Relaxed structures: Fm-3m SrO(100) on R-3c LaAlO3(01-12)

2 cells of SrO(100) on 1 of LaAlO3(01-12), with [010] along [01-1-1]; the film is strained by +3.9% and +3.7% in the plane and −1.7% along its normal. The learned potential PET-MAD placed the film on the substrate, for up to three pairs of terminations. DFT then relaxed up to 6 Å on each side of the interface, with the rest of the substrate held and the rest of the film rigid, and the same atoms of each slab alone.

The interface (10 Al, 10 La, 44 O and 14 Sr atoms), relaxed in r2SCAN+rVV10:
78
Lattice="5.3394 0 0 0 5.3496 0 0 0 50.4" pbc="T T F"
O 5.307 0.325 6.933
La 5.307 2.429 7.205
O 1.272 3.896 8.726
O 3.967 3.921 8.716
Al 5.299 5.266 8.725
O 1.316 1.389 8.966
O 3.975 1.41 8.969
Al 2.634 2.71 9.05
La 2.624 0.03 10.665
O 5.309 5.194 10.697
La 5.296 2.684 10.79
O 2.642 2.849 10.818
O 3.899 1.262 12.538
O 1.229 1.413 12.538
Al 5.309 0 12.644
Al 2.639 2.675 12.644
O 4.049 3.937 12.751
O 1.38 4.087 12.751
La 2.644 0 14.534
O 5.314 0.15 14.534
O 2.644 2.524 14.534
La 5.314 2.675 14.534
O 1.239 3.937 16.317
O 3.909 4.087 16.317
Al 5.319 0 16.424
Al 2.649 2.675 16.424
O 1.39 1.262 16.53
O 4.06 1.413 16.53
La 2.654 0 18.313
La 5.324 2.675 18.313
O 2.654 2.825 18.313
O 5.324 5.199 18.313
O 3.919 1.262 20.096
O 1.249 1.413 20.096
Al 5.328 0.005 20.219
Al 2.659 2.674 20.182
O 4.065 3.948 20.314
O 1.396 4.094 20.328
O 2.662 2.503 22.03
La 0.001 2.675 22.062
O 5.325 0.158 22.158
La 2.671 5.334 22.193
Al 2.666 2.656 23.796
O 1.332 3.954 23.879
O 3.982 3.965 23.886
Al 5.335 0.034 24.122
O 1.335 1.427 24.126
O 4.009 1.441 24.125
La 5.336 2.781 25.649
O 5.336 5.09 25.927
O 5.335 2.627 28.17
Sr 5.335 5.338 28.278
Sr 2.666 2.682 28.449
O 2.665 5.252 28.55
O 2.665 2.638 30.856
Sr 5.335 2.65 30.892
Sr 2.665 5.326 30.912
O 5.335 5.317 30.921
Sr 2.665 2.644 33.423
O 5.335 2.644 33.423
O 2.665 5.318 33.423
Sr 5.335 5.318 33.423
O 2.665 2.644 35.954
Sr 5.335 2.644 35.954
Sr 2.665 5.318 35.954
O 5.335 5.318 35.954
Sr 2.665 2.644 38.485
O 5.335 2.644 38.485
O 2.665 5.318 38.485
Sr 5.335 5.318 38.485
O 2.66 2.639 41.026
Sr 5.338 2.646 41.02
Sr 2.668 5.321 41.02
O 5.329 5.314 41.026
Sr 2.663 2.642 43.511
O 5.333 2.631 43.459
O 2.663 5.306 43.459
Sr 5.333 5.317 43.511

The strained slab of Fm-3m SrO(100) alone (14 O and 14 Sr atoms), relaxed in r2SCAN+rVV10:
28
Lattice="5.3394 0 0 0 5.3496 0 0 0 28.8" pbc="T T F"
Sr 2.665 2.607 6.853
O 5.332 2.595 6.901
O 2.664 5.27 6.901
Sr 5.333 5.282 6.854
O 2.664 2.603 9.319
Sr 5.334 2.605 9.343
Sr 2.664 5.28 9.343
O 5.334 5.278 9.318
Sr 2.665 2.605 11.87
O 5.335 2.605 11.87
O 2.665 5.28 11.87
Sr 5.335 5.28 11.87
O 2.665 2.605 14.401
Sr 5.335 2.605 14.401
Sr 2.665 5.28 14.401
O 5.335 5.28 14.401
Sr 2.665 2.605 16.932
O 5.335 2.605 16.932
O 2.665 5.28 16.932
Sr 5.335 5.28 16.932
O 2.66 2.6 19.473
Sr 5.338 2.608 19.467
Sr 2.668 5.283 19.467
O 5.329 5.275 19.473
O 5.333 2.593 21.907
O 2.663 5.268 21.907
Sr 2.663 2.604 21.958
Sr 5.333 5.279 21.958
